Relaxed structures from a DFT study of these cases:
- the reaction O-H* + HfCl4 → O-HfCl3* + HCl on methylated amorphous SiO2 (a model of SiOCH), with 2.8 Si-CH3 and 1.4 OH per nm²
- HfCl4 adsorbed on methylated amorphous SiO2 (a model of SiOCH), with 2.8 Si-CH3 and 1.4 OH per nm²

They can include metastable forms and reference structures, such as a clean host or a free molecule. Learned potentials proposed many of the starting structures, and made any amorphous part.

A slab (C4Cl4H20HfO56Si29), relaxed in r2SCAN+rVV10 with the first 34 atoms held:
114
Lattice="12.0481 0 0 -0.1842 12.0409 0 0 0 30" pbc="T T F"
H 6.495 8.504 6
H 1.397 2.37 6.221
H 5.891 4.253 6.189
H 11.44 11.547 6.236
O 0.269 11.59 6.618
O 0.771 2.226 6.933
O 8.161 3.645 7.092
H 10.634 4.226 7.212
Si 6.606 3.958 7.436
Si 6.571 8.685 7.449
Si 0.771 0.764 7.654
O 7.192 10.182 7.744
H 2.94 4.14 7.884
Si 9.444 3.98 8.027
O 5.941 2.668 8.148
O 7.549 7.546 8.092
O 5.076 8.57 8.086
O 2.237 0.405 8.21
O 6.488 5.182 8.481
O 9.145 0.083 8.704
O 11.695 0.874 8.784
O 9.067 5.368 8.81
O 3.884 10.753 8.875
O 9.703 2.679 8.951
Si 7.654 6.183 8.968
Si 7.948 10.878 9
Si 3.326 0.06 9.346
Si 10.2 1.178 9.301
Si 4.285 9.267 9.312
O 8.806 9.659 9.647
O 2.968 8.441 9.835
O 6.863 11.426 10.101
O 5.329 9.28 10.562
O 2.308 11.819 10.685
Si 3.002 4.299 9.329
O 3.001 5.895 9.461
O 4.474 1.162 9.663
Si 5.364 2.518 9.672
O 4.367 3.74 9.989
O 1.775 3.62 10.147
O 7.31 6.46 10.519
Si 2.848 7.022 10.576
O 6.525 2.635 10.819
O 10.316 1.082 10.904
Si 9.205 9.477 11.216
O 1.414 6.808 11.301
O 10.687 10.009 11.505
O 11.712 3.256 11.563
O 4.143 7.018 11.569
Si 1.282 3.338 11.667
O 9.023 7.962 11.717
Si 7.08 11.452 11.72
Si 10.457 2.315 11.947
O 9.029 3.137 11.882
Si 4.985 8.376 11.901
Si 7.686 7.077 11.96
Si 1.981 0.329 12.104
O 7.895 0.838 12.069
Si 7.561 2.409 12.054
O 8.178 10.349 12.098
O 1.968 1.953 12.197
O 0.298 11.863 12.314
O 6.416 7.959 12.515
O 1.685 4.591 12.643
Si 1.169 6.139 12.768
O 3.971 9.235 12.835
Si 11.445 10.622 12.791
O 5.859 11.221 12.773
O 8.007 5.957 13.048
O 2.742 11.633 13.2
O 0.369 9.418 13.278
O 10.75 1.787 13.428
O 11.717 6.154 13.378
O 7.06 2.749 13.557
H 9.237 3.887 13.734
O 1.952 7.202 13.745
Si 3.346 10.303 13.846
O 10.431 11.226 13.91
Si 1.14 8.486 14.353
Si 5.976 11.238 14.437
Si 10.31 0.683 14.538
O 9.2 4.271 14.619
Si 8.516 5.757 14.592
O 8.747 0.968 14.815
H 6.959 9.069 14.797
H 8.229 10.296 14.766
O 6.2 0.717 14.932
Si 7.371 1.851 14.928
O 2.306 9.529 14.892
O 4.471 10.722 14.944
Si 11.307 6.498 14.962
O 9.718 6.812 14.953
C 7.219 10.081 15.11
O 0.054 7.899 15.376
H 6.25 5.459 15.482
H 11.452 4.208 15.844
C 7.143 6.014 15.77
H 6.877 7.072 15.799
O 11.093 0.887 15.921
H 11.993 0.565 16.06
H 0.91 5.116 16.095
C 11.867 5.181 16.106
H 7.195 10.119 16.201
Cl 2.268 0.144 16.386
C 7.25 2.736 16.521
H 6.35 3.348 16.576
Cl 4.385 8.064 16.595
H 8.121 3.352 16.727
H 7.419 5.727 16.785
Hf 3.326 10.172 16.951
H 11.57 5.42 17.13
H 7.172 1.97 17.296
Cl 4.985 11.183 18.221
Cl 1.714 9.364 18.404

A slab (C4Cl4H20HfO56Si29), relaxed in r2SCAN+rVV10 with the first 34 atoms held:
114
Lattice="12.0481 0 0 -0.1842 12.0409 0 0 0 30" pbc="T T F"
H 6.495 8.504 6
H 1.397 2.37 6.221
H 5.891 4.253 6.189
H 11.44 11.547 6.236
O 0.269 11.59 6.618
O 0.771 2.226 6.933
O 8.161 3.645 7.092
H 10.634 4.226 7.212
Si 6.606 3.958 7.436
Si 6.571 8.685 7.449
Si 0.771 0.764 7.654
O 7.192 10.182 7.744
H 2.94 4.14 7.884
Si 9.444 3.98 8.027
O 5.941 2.668 8.148
O 7.549 7.546 8.092
O 5.076 8.57 8.086
O 2.237 0.405 8.21
O 6.488 5.182 8.481
O 9.145 0.083 8.704
O 11.695 0.874 8.784
O 9.067 5.368 8.81
O 3.884 10.753 8.875
O 9.703 2.679 8.951
Si 7.654 6.183 8.968
Si 7.948 10.878 9
Si 3.326 0.06 9.346
Si 10.2 1.178 9.301
Si 4.285 9.267 9.312
O 8.806 9.659 9.647
O 2.968 8.441 9.835
O 6.863 11.426 10.101
O 5.329 9.28 10.562
O 2.308 11.819 10.685
Si 3.01 4.301 9.327
O 3.014 5.896 9.455
O 4.474 1.162 9.66
Si 5.359 2.517 9.663
O 4.375 3.743 9.99
O 1.79 3.607 10.142
O 7.318 6.462 10.518
Si 2.853 7.02 10.574
O 6.54 2.633 10.788
O 10.322 1.094 10.907
Si 9.196 9.493 11.221
O 1.409 6.784 11.278
O 10.659 10.066 11.527
O 11.732 3.261 11.552
O 4.144 7.022 11.569
Si 1.308 3.315 11.663
O 9.023 7.978 11.723
Si 7.079 11.473 11.715
Si 10.462 2.348 11.92
O 9.032 3.162 11.871
Si 4.975 8.39 11.915
Si 7.565 2.424 12.023
Si 7.686 7.089 11.955
Si 2.014 0.29 12.136
O 7.919 0.857 12.066
O 8.166 10.362 12.102
O 1.979 1.925 12.187
O 0.319 11.84 12.363
O 6.417 7.958 12.515
O 1.7 4.573 12.637
Si 1.16 6.117 12.744
O 5.847 11.27 12.737
Si 11.434 10.623 12.829
O 3.987 9.224 12.874
O 8.02 5.959 13.035
O 2.752 11.584 13.234
O 11.699 6.107 13.342
O 0.235 9.358 13.343
O 10.738 1.835 13.423
O 7.022 2.793 13.505
H 9.195 3.881 13.748
O 1.926 7.176 13.723
Si 3.355 10.257 13.955
O 10.432 11.288 13.96
Si 1.126 8.463 14.37
Si 5.937 11.265 14.404
Si 10.229 0.736 14.478
O 9.124 4.246 14.64
Si 8.495 5.76 14.584
H 7.051 9.158 14.746
H 8.268 10.422 14.714
O 8.694 1.057 14.812
O 6.151 0.76 14.89
Si 7.282 1.91 14.884
Si 11.313 6.434 14.933
O 2.268 9.48 14.877
O 9.723 6.768 14.964
O 4.523 10.7 14.952
C 7.267 10.181 15.059
Cl 1.925 1.681 15.449
H 6.211 5.497 15.426
O 0.075 7.794 15.397
H 11.488 4.092 15.64
C 7.091 6.069 15.724
H 6.829 7.128 15.689
O 10.989 1 15.937
C 11.848 5.049 16.016
H 0.891 5.014 16.061
H 7.251 10.213 16.152
H 10.46 1.579 16.508
C 7.129 2.792 16.483
H 6.208 3.375 16.525
H 7.969 3.44 16.712
H 7.334 5.826 16.758
H 11.482 5.181 17.036
Cl 0.063 10.519 17.165
Hf 0.836 0.721 17.273
H 7.05 2.023 17.256
Cl 11.528 2.127 18.596
Cl 2.651 0.587 18.71

A slab (C4Cl4H20HfO56Si29), relaxed in r2SCAN+rVV10 with the first 34 atoms held:
114
Lattice="12.0481 0 0 -0.1842 12.0409 0 0 0 30" pbc="T T F"
H 6.495 8.504 6
H 1.397 2.37 6.221
H 5.891 4.253 6.189
H 11.44 11.547 6.236
O 0.269 11.59 6.618
O 0.771 2.226 6.933
O 8.161 3.645 7.092
H 10.634 4.226 7.212
Si 6.606 3.958 7.436
Si 6.571 8.685 7.449
Si 0.771 0.764 7.654
O 7.192 10.182 7.744
H 2.94 4.14 7.884
Si 9.444 3.98 8.027
O 5.941 2.668 8.148
O 7.549 7.546 8.092
O 5.076 8.57 8.086
O 2.237 0.405 8.21
O 6.488 5.182 8.481
O 9.145 0.083 8.704
O 11.695 0.874 8.784
O 9.067 5.368 8.81
O 3.884 10.753 8.875
O 9.703 2.679 8.951
Si 7.654 6.183 8.968
Si 7.948 10.878 9
Si 3.326 0.06 9.346
Si 10.2 1.178 9.301
Si 4.285 9.267 9.312
O 8.806 9.659 9.647
O 2.968 8.441 9.835
O 6.863 11.426 10.101
O 5.329 9.28 10.562
O 2.308 11.819 10.685
Si 3.022 4.301 9.33
O 3.014 5.894 9.473
O 4.47 1.165 9.661
Si 5.368 2.512 9.671
O 4.391 3.748 9.99
O 1.81 3.592 10.146
O 7.309 6.46 10.518
Si 2.848 7.025 10.585
O 6.53 2.609 10.821
O 10.333 1.095 10.902
Si 9.204 9.475 11.21
O 1.406 6.791 11.293
O 11.728 3.284 11.528
O 10.685 10.023 11.471
O 4.133 7.037 11.588
Si 1.302 3.323 11.661
O 9.021 7.963 11.717
Si 7.097 11.463 11.716
Si 10.464 2.361 11.899
O 9.031 3.164 11.85
Si 4.967 8.406 11.922
Si 7.58 2.402 12.043
Si 7.674 7.089 11.956
Si 2.008 0.292 12.133
O 7.954 0.839 12.07
O 8.183 10.349 12.094
O 1.947 1.928 12.216
O 0.318 11.825 12.348
O 6.409 7.968 12.513
O 1.695 4.574 12.642
O 5.868 11.268 12.743
Si 1.162 6.123 12.761
Si 11.436 10.592 12.779
O 3.975 9.257 12.868
O 7.998 5.968 13.045
O 0.255 9.345 13.306
O 2.742 11.626 13.261
O 10.758 1.839 13.392
O 11.708 6.11 13.376
O 7.102 2.743 13.554
H 9.187 3.904 13.732
O 1.938 7.179 13.738
O 10.384 11.249 13.857
Si 3.355 10.287 13.964
Si 10.304 0.702 14.438
Si 1.136 8.475 14.362
Si 5.974 11.23 14.412
O 9.166 4.279 14.622
Si 8.502 5.778 14.589
H 7.052 9.087 14.675
H 8.278 10.345 14.731
O 6.264 0.708 14.931
O 8.814 1.022 14.907
Si 7.388 1.865 14.94
O 2.257 9.511 14.879
O 4.533 10.721 14.95
Si 11.306 6.47 14.957
O 9.718 6.808 14.958
C 7.267 10.093 15.038
O 0.077 7.835 15.398
H 0.083 1.462 15.482
H 6.235 5.474 15.462
O 11.351 0.941 15.716
C 7.111 6.057 15.75
H 6.834 7.113 15.732
H 11.341 4.175 15.831
H 0.857 4.994 16.06
C 11.819 5.118 16.092
H 7.229 10.081 16.13
C 7.207 2.774 16.515
H 6.264 3.32 16.548
H 8.03 3.451 16.721
H 7.375 5.806 16.777
H 11.551 5.362 17.122
Cl 10.286 10.456 17.142
Cl 1.82 0.758 17.205
H 7.177 2.02 17.305
Hf 11.671 0.265 17.911
Cl 10.367 2.104 18.478
Cl -0.026 11.527 20.025

A slab (C4Cl4H20HfO56Si29), relaxed in r2SCAN+rVV10 with the first 34 atoms held:
114
Lattice="12.0481 0 0 -0.1842 12.0409 0 0 0 30" pbc="T T F"
H 6.495 8.504 6
H 1.397 2.37 6.221
H 5.891 4.253 6.189
H 11.44 11.547 6.236
O 0.269 11.59 6.618
O 0.771 2.226 6.933
O 8.161 3.645 7.092
H 10.634 4.226 7.212
Si 6.606 3.958 7.436
Si 6.571 8.685 7.449
Si 0.771 0.764 7.654
O 7.192 10.182 7.744
H 2.94 4.14 7.884
Si 9.444 3.98 8.027
O 5.941 2.668 8.148
O 7.549 7.546 8.092
O 5.076 8.57 8.086
O 2.237 0.405 8.21
O 6.488 5.182 8.481
O 9.145 0.083 8.704
O 11.695 0.874 8.784
O 9.067 5.368 8.81
O 3.884 10.753 8.875
O 9.703 2.679 8.951
Si 7.654 6.183 8.968
Si 7.948 10.878 9
Si 3.326 0.06 9.346
Si 10.2 1.178 9.301
Si 4.285 9.267 9.312
O 8.806 9.659 9.647
O 2.968 8.441 9.835
O 6.863 11.426 10.101
O 5.329 9.28 10.562
O 2.308 11.819 10.685
Si 3.011 4.302 9.334
O 3.048 5.895 9.498
O 4.483 1.153 9.661
Si 5.367 2.51 9.674
O 4.37 3.728 9.993
O 1.775 3.62 10.133
O 7.299 6.451 10.515
Si 2.844 7.033 10.596
O 6.528 2.627 10.828
O 10.34 1.096 10.898
Si 9.19 9.464 11.215
O 1.396 6.798 11.285
O 10.669 9.989 11.499
O 11.704 3.282 11.56
O 4.101 7.085 11.636
Si 1.277 3.329 11.652
O 9.016 7.949 11.711
Si 7.121 11.492 11.708
Si 10.464 2.326 11.94
O 9.04 3.166 11.889
Si 4.99 8.418 11.936
O 8.005 0.855 11.992
Si 7.588 2.403 12.04
Si 7.678 7.068 11.952
Si 1.952 0.303 12.102
O 8.152 10.331 12.101
O 1.918 1.925 12.165
O 0.263 11.836 12.272
O 6.425 7.957 12.512
O 1.688 4.577 12.626
Si 1.155 6.116 12.749
Si 11.452 10.581 12.779
O 5.907 11.413 12.788
O 7.994 5.944 13.037
O 4.132 9.326 12.966
O 2.644 11.577 13.225
O 0.354 9.371 13.266
O 10.746 1.776 13.419
O 11.697 6.125 13.351
O 7.076 2.663 13.561
H 9.256 3.925 13.671
O 1.943 7.157 13.733
O 10.452 11.192 13.913
Si 3.319 10.314 13.958
Si 1.158 8.462 14.347
Si 5.975 11.277 14.427
Si 10.324 0.649 14.507
Cl 3.862 2.397 14.602
O 9.166 4.245 14.58
Si 8.503 5.744 14.579
H 6.845 9.048 14.667
H 8.166 10.211 14.727
O 8.738 0.864 14.754
Si 11.306 6.472 14.937
O 9.711 6.783 14.948
O 2.323 9.448 14.887
O 4.427 11.002 14.945
Si 7.468 1.863 14.952
C 7.143 10.026 15.049
O 6.251 0.726 15.139
O 0.055 7.861 15.358
H 6.239 5.41 15.465
C 7.112 6.002 15.746
H 6.823 7.055 15.729
H 11.42 4.168 15.789
O 11.049 0.901 15.915
H 0.896 5.039 16.032
H 11.983 0.712 16.059
C 11.854 5.13 16.061
H 7.099 10.015 16.139
Hf 4.293 0.902 16.416
C 7.507 2.754 16.544
Cl 2.12 0.036 16.669
H 8.463 3.251 16.689
H 6.704 3.48 16.65
H 7.387 5.76 16.773
H 11.576 5.356 17.093
H 7.385 2.005 17.332
Cl 5.369 11.534 17.873
Cl 4.228 2.631 17.974

A slab (C4Cl4H20HfO56Si29), relaxed in r2SCAN+rVV10 with the first 34 atoms held:
114
Lattice="12.0481 0 0 -0.1842 12.0409 0 0 0 30" pbc="T T F"
H 6.495 8.504 6
H 1.397 2.37 6.221
H 5.891 4.253 6.189
H 11.44 11.547 6.236
O 0.269 11.59 6.618
O 0.771 2.226 6.933
O 8.161 3.645 7.092
H 10.634 4.226 7.212
Si 6.606 3.958 7.436
Si 6.571 8.685 7.449
Si 0.771 0.764 7.654
O 7.192 10.182 7.744
H 2.94 4.14 7.884
Si 9.444 3.98 8.027
O 5.941 2.668 8.148
O 7.549 7.546 8.092
O 5.076 8.57 8.086
O 2.237 0.405 8.21
O 6.488 5.182 8.481
O 9.145 0.083 8.704
O 11.695 0.874 8.784
O 9.067 5.368 8.81
O 3.884 10.753 8.875
O 9.703 2.679 8.951
Si 7.654 6.183 8.968
Si 7.948 10.878 9
Si 3.326 0.06 9.346
Si 10.2 1.178 9.301
Si 4.285 9.267 9.312
O 8.806 9.659 9.647
O 2.968 8.441 9.835
O 6.863 11.426 10.101
O 5.329 9.28 10.562
O 2.308 11.819 10.685
Si 3.011 4.302 9.334
O 3.049 5.895 9.498
O 4.483 1.153 9.66
Si 5.367 2.51 9.674
O 4.371 3.729 9.994
O 1.775 3.62 10.134
O 7.299 6.451 10.515
Si 2.844 7.033 10.596
O 6.528 2.627 10.828
O 10.34 1.096 10.898
Si 9.19 9.464 11.216
O 1.395 6.797 11.284
O 10.668 9.991 11.5
O 11.704 3.281 11.559
O 4.101 7.084 11.635
Si 1.278 3.329 11.652
O 9.016 7.949 11.711
Si 7.12 11.491 11.708
Si 10.465 2.327 11.939
O 9.04 3.166 11.889
Si 4.99 8.417 11.936
O 8.005 0.855 11.993
Si 7.588 2.403 12.04
Si 7.679 7.067 11.952
Si 1.953 0.303 12.102
O 8.151 10.331 12.101
O 1.919 1.926 12.166
O 0.264 11.837 12.273
O 6.425 7.956 12.512
O 1.687 4.577 12.626
Si 1.154 6.117 12.748
Si 11.451 10.583 12.78
O 5.906 11.413 12.788
O 7.996 5.943 13.036
O 4.132 9.325 12.965
O 2.645 11.577 13.225
O 11.695 6.127 13.349
O 0.352 9.373 13.267
O 10.746 1.778 13.419
O 7.076 2.665 13.56
H 9.257 3.923 13.67
O 1.942 7.157 13.732
O 10.451 11.194 13.913
Si 3.319 10.314 13.958
Si 1.157 8.462 14.347
Si 5.974 11.276 14.427
Si 10.323 0.651 14.507
Cl 3.866 2.404 14.608
O 9.167 4.244 14.579
Si 8.503 5.742 14.578
H 6.858 9.05 14.65
H 8.169 10.222 14.74
O 8.738 0.868 14.755
Si 11.306 6.472 14.936
O 9.71 6.783 14.949
O 2.322 9.448 14.887
O 4.427 11 14.945
Si 7.466 1.864 14.952
C 7.144 10.025 15.047
O 6.25 0.725 15.138
O 0.054 7.861 15.358
H 6.242 5.396 15.461
C 7.109 5.997 15.741
H 6.81 7.047 15.715
H 11.431 4.164 15.773
O 11.05 0.902 15.915
H 0.897 5.045 16.035
H 11.984 0.711 16.058
C 11.855 5.127 16.056
H 7.087 10.002 16.136
Hf 4.292 0.903 16.418
C 7.501 2.754 16.545
Cl 2.12 0.033 16.663
H 8.448 3.269 16.685
H 6.685 3.464 16.659
H 7.382 5.764 16.77
H 11.567 5.342 17.087
H 7.398 2.001 17.331
Cl 5.372 11.537 17.874
Cl 4.216 2.625 17.983

A slab (C4Cl4H20HfO56Si29), relaxed in r2SCAN+rVV10 with the first 34 atoms held:
114
Lattice="12.0481 0 0 -0.1842 12.0409 0 0 0 30" pbc="T T F"
H 6.495 8.504 6
H 1.397 2.37 6.221
H 5.891 4.253 6.189
H 11.44 11.547 6.236
O 0.269 11.59 6.618
O 0.771 2.226 6.933
O 8.161 3.645 7.092
H 10.634 4.226 7.212
Si 6.606 3.958 7.436
Si 6.571 8.685 7.449
Si 0.771 0.764 7.654
O 7.192 10.182 7.744
H 2.94 4.14 7.884
Si 9.444 3.98 8.027
O 5.941 2.668 8.148
O 7.549 7.546 8.092
O 5.076 8.57 8.086
O 2.237 0.405 8.21
O 6.488 5.182 8.481
O 9.145 0.083 8.704
O 11.695 0.874 8.784
O 9.067 5.368 8.81
O 3.884 10.753 8.875
O 9.703 2.679 8.951
Si 7.654 6.183 8.968
Si 7.948 10.878 9
Si 3.326 0.06 9.346
Si 10.2 1.178 9.301
Si 4.285 9.267 9.312
O 8.806 9.659 9.647
O 2.968 8.441 9.835
O 6.863 11.426 10.101
O 5.329 9.28 10.562
O 2.308 11.819 10.685
Si 3.002 4.298 9.329
O 3 5.894 9.46
O 4.474 1.162 9.663
Si 5.364 2.517 9.672
O 4.368 3.74 9.988
O 1.777 3.617 10.147
O 7.309 6.459 10.518
Si 2.848 7.021 10.575
O 6.526 2.633 10.818
O 10.315 1.082 10.904
Si 9.205 9.477 11.216
O 1.413 6.81 11.299
O 10.687 10.007 11.508
O 11.711 3.257 11.561
O 4.144 7.016 11.567
Si 1.281 3.337 11.667
O 9.023 7.962 11.715
Si 7.08 11.452 11.72
Si 10.457 2.315 11.947
O 9.029 3.136 11.883
Si 4.985 8.374 11.901
Si 7.686 7.076 11.959
Si 1.981 0.326 12.105
O 7.895 0.837 12.071
Si 7.56 2.407 12.055
O 8.176 10.348 12.098
O 1.965 1.95 12.197
O 0.299 11.857 12.318
O 6.416 7.957 12.515
O 1.684 4.592 12.64
Si 1.168 6.14 12.764
O 3.972 9.231 12.838
Si 11.441 10.62 12.797
O 5.858 11.22 12.771
O 8.013 5.957 13.046
O 2.743 11.628 13.197
O 0.357 9.413 13.295
O 10.753 1.789 13.429
O 11.716 6.156 13.372
O 7.056 2.749 13.555
H 9.227 3.882 13.733
O 1.952 7.202 13.743
Si 3.345 10.299 13.847
O 10.424 11.23 13.91
Si 1.138 8.481 14.361
Si 5.976 11.238 14.435
Si 10.311 0.688 14.54
O 9.191 4.264 14.619
Si 8.513 5.754 14.593
O 8.75 0.981 14.82
H 6.969 9.07 14.78
H 8.231 10.306 14.775
O 6.203 0.716 14.93
Si 7.369 1.856 14.93
O 2.304 9.528 14.896
O 4.471 10.722 14.943
Si 11.309 6.484 14.959
O 9.72 6.801 14.959
C 7.22 10.081 15.106
O 0.06 7.88 15.386
H 6.249 5.438 15.471
H 11.433 4.181 15.805
C 7.129 6.016 15.757
H 6.843 7.068 15.756
O 11.099 0.885 15.922
H 12.001 0.567 16.054
H 0.908 5.058 16.05
C 11.867 5.143 16.078
H 7.185 10.105 16.198
Cl 2.282 0.178 16.358
C 7.232 2.739 16.522
H 6.304 3.308 16.59
Cl 4.376 8.089 16.629
H 8.075 3.394 16.722
H 7.396 5.757 16.782
Hf 3.325 10.205 16.954
H 11.587 5.367 17.11
H 7.198 1.969 17.297
Cl 4.985 11.222 18.216
Cl 1.698 9.443 18.415

A slab (C4H20O56Si29), relaxed in r2SCAN+rVV10 with the first 34 atoms held:
109
Lattice="12.0481 0 0 -0.1842 12.0409 0 0 0 30" pbc="T T F"
H 6.495 8.504 6
H 1.397 2.37 6.221
H 5.891 4.253 6.189
H 11.44 11.547 6.236
O 0.269 11.59 6.618
O 0.771 2.226 6.933
O 8.161 3.645 7.092
H 10.634 4.226 7.212
Si 6.606 3.958 7.436
Si 6.571 8.685 7.449
Si 0.771 0.764 7.654
O 7.192 10.182 7.744
H 2.94 4.14 7.884
Si 9.444 3.98 8.027
O 5.941 2.668 8.148
O 7.549 7.546 8.092
O 5.076 8.57 8.086
O 2.237 0.405 8.21
O 6.488 5.182 8.481
O 9.145 0.083 8.704
O 11.695 0.874 8.784
O 9.067 5.368 8.81
O 3.884 10.753 8.875
O 9.703 2.679 8.951
Si 7.654 6.183 8.968
Si 7.948 10.878 9
Si 3.326 0.06 9.346
Si 10.2 1.178 9.301
Si 4.285 9.267 9.312
O 8.806 9.659 9.647
O 2.968 8.441 9.835
O 6.863 11.426 10.101
O 5.329 9.28 10.562
O 2.308 11.819 10.685
Si 3.013 4.297 9.331
O 3.008 5.892 9.471
O 4.473 1.164 9.663
Si 5.367 2.515 9.67
O 4.382 3.745 9.99
O 1.799 3.596 10.151
O 7.307 6.466 10.516
Si 2.849 7.024 10.582
O 6.538 2.632 10.808
O 10.324 1.083 10.903
Si 9.203 9.481 11.212
O 1.409 6.795 11.295
O 10.683 10.026 11.473
O 11.729 3.253 11.551
O 4.136 7.033 11.583
Si 1.3 3.314 11.668
O 9.018 7.97 11.721
Si 7.092 11.467 11.715
Si 10.468 2.324 11.934
O 9.044 3.151 11.876
Si 4.968 8.403 11.919
Si 7.577 2.415 12.038
Si 7.672 7.093 11.953
Si 2.007 0.295 12.131
O 7.928 0.849 12.061
O 8.184 10.358 12.097
O 1.971 1.929 12.217
O 0.316 11.834 12.331
O 6.408 7.97 12.518
O 1.689 4.574 12.643
O 5.864 11.261 12.743
Si 1.16 6.121 12.757
Si 11.442 10.599 12.776
O 3.971 9.25 12.865
O 7.994 5.965 13.036
O 0.289 9.351 13.271
O 2.733 11.619 13.265
O 10.763 1.797 13.419
O 11.7 6.126 13.36
O 7.069 2.763 13.538
H 9.218 3.895 13.734
O 1.935 7.167 13.747
O 10.423 11.226 13.891
Si 3.353 10.28 13.957
Si 1.137 8.477 14.344
Si 5.962 11.249 14.411
Si 10.306 0.682 14.503
O 9.171 4.28 14.619
Si 8.5 5.771 14.575
H 7.034 9.113 14.744
H 8.27 10.362 14.704
O 8.763 1.001 14.824
O 6.213 0.733 14.921
Si 7.372 1.865 14.906
Si 11.298 6.485 14.938
O 2.259 9.505 14.882
O 4.528 10.713 14.949
O 9.707 6.812 14.95
C 7.269 10.132 15.056
H 6.228 5.475 15.443
O 0.054 7.863 15.376
C 7.109 6.046 15.74
H 6.841 7.104 15.74
H 11.418 4.178 15.791
O 11.113 0.866 15.893
H 11.974 0.457 15.988
H 0.876 5.074 16.071
C 11.834 5.144 16.075
H 7.261 10.167 16.148
C 7.249 2.764 16.497
H 6.345 3.371 16.549
H 8.114 3.389 16.695
H 7.373 5.773 16.762
H 11.526 5.367 17.099
H 7.18 2.004 17.278

A slab (C4H20O56Si29), relaxed in r2SCAN+rVV10 with the first 34 atoms held:
109
Lattice="12.0481 0 0 -0.1842 12.0409 0 0 0 30" pbc="T T F"
H 6.495 8.504 6
H 1.397 2.37 6.221
H 5.891 4.253 6.189
H 11.44 11.547 6.236
O 0.269 11.59 6.618
O 0.771 2.226 6.933
O 8.161 3.645 7.092
H 10.634 4.226 7.212
Si 6.606 3.958 7.436
Si 6.571 8.685 7.449
Si 0.771 0.764 7.654
O 7.192 10.182 7.744
H 2.94 4.14 7.884
Si 9.444 3.98 8.027
O 5.941 2.668 8.148
O 7.549 7.546 8.092
O 5.076 8.57 8.086
O 2.237 0.405 8.21
O 6.488 5.182 8.481
O 9.145 0.083 8.704
O 11.695 0.874 8.784
O 9.067 5.368 8.81
O 3.884 10.753 8.875
O 9.703 2.679 8.951
Si 7.654 6.183 8.968
Si 7.948 10.878 9
Si 3.326 0.06 9.346
Si 10.2 1.178 9.301
Si 4.285 9.267 9.312
O 8.806 9.659 9.647
O 2.968 8.441 9.835
O 6.863 11.426 10.101
O 5.329 9.28 10.562
O 2.308 11.819 10.685
Si 3.013 4.297 9.331
O 3.008 5.892 9.47
O 4.473 1.164 9.663
Si 5.367 2.515 9.67
O 4.382 3.745 9.99
O 1.8 3.596 10.151
O 7.307 6.466 10.516
Si 2.849 7.024 10.582
O 6.537 2.629 10.808
O 10.324 1.084 10.903
Si 9.202 9.482 11.212
O 1.408 6.794 11.294
O 10.681 10.031 11.476
O 11.728 3.254 11.55
O 4.137 7.032 11.582
Si 1.3 3.314 11.668
O 9.019 7.97 11.72
Si 7.092 11.467 11.715
Si 10.468 2.325 11.934
O 9.043 3.151 11.876
Si 4.969 8.402 11.918
Si 7.577 2.414 12.038
Si 7.674 7.093 11.952
Si 2.009 0.295 12.132
O 7.93 0.848 12.063
O 8.181 10.356 12.097
O 1.971 1.928 12.215
O 0.319 11.833 12.337
O 6.409 7.968 12.517
O 1.689 4.574 12.643
O 5.863 11.262 12.743
Si 1.16 6.121 12.757
Si 11.44 10.601 12.779
O 3.973 9.248 12.867
O 8.001 5.964 13.034
O 0.282 9.35 13.277
O 2.737 11.619 13.264
O 10.762 1.8 13.419
O 11.701 6.125 13.361
O 7.067 2.763 13.537
H 9.212 3.892 13.739
O 1.935 7.169 13.746
O 10.422 11.23 13.895
Si 3.355 10.28 13.957
Si 1.136 8.476 14.345
Si 5.964 11.248 14.41
Si 10.308 0.688 14.506
O 9.168 4.28 14.623
Si 8.501 5.773 14.575
H 7.055 9.116 14.715
H 8.276 10.38 14.719
O 8.767 1.014 14.83
O 6.218 0.731 14.924
Si 7.37 1.869 14.908
Si 11.3 6.482 14.94
O 2.259 9.505 14.881
O 4.53 10.711 14.949
O 9.709 6.81 14.954
C 7.272 10.131 15.051
H 6.231 5.462 15.435
O 0.058 7.858 15.38
C 7.1 6.053 15.728
H 6.815 7.106 15.699
H 11.423 4.172 15.784
O 11.125 0.87 15.89
H 11.944 0.389 16.009
H 0.878 5.071 16.074
C 11.835 5.138 16.074
H 7.246 10.144 16.144
C 7.231 2.773 16.496
H 6.316 3.363 16.542
H 8.084 3.414 16.695
H 7.357 5.809 16.759
H 11.522 5.355 17.097
H 7.173 2.015 17.28
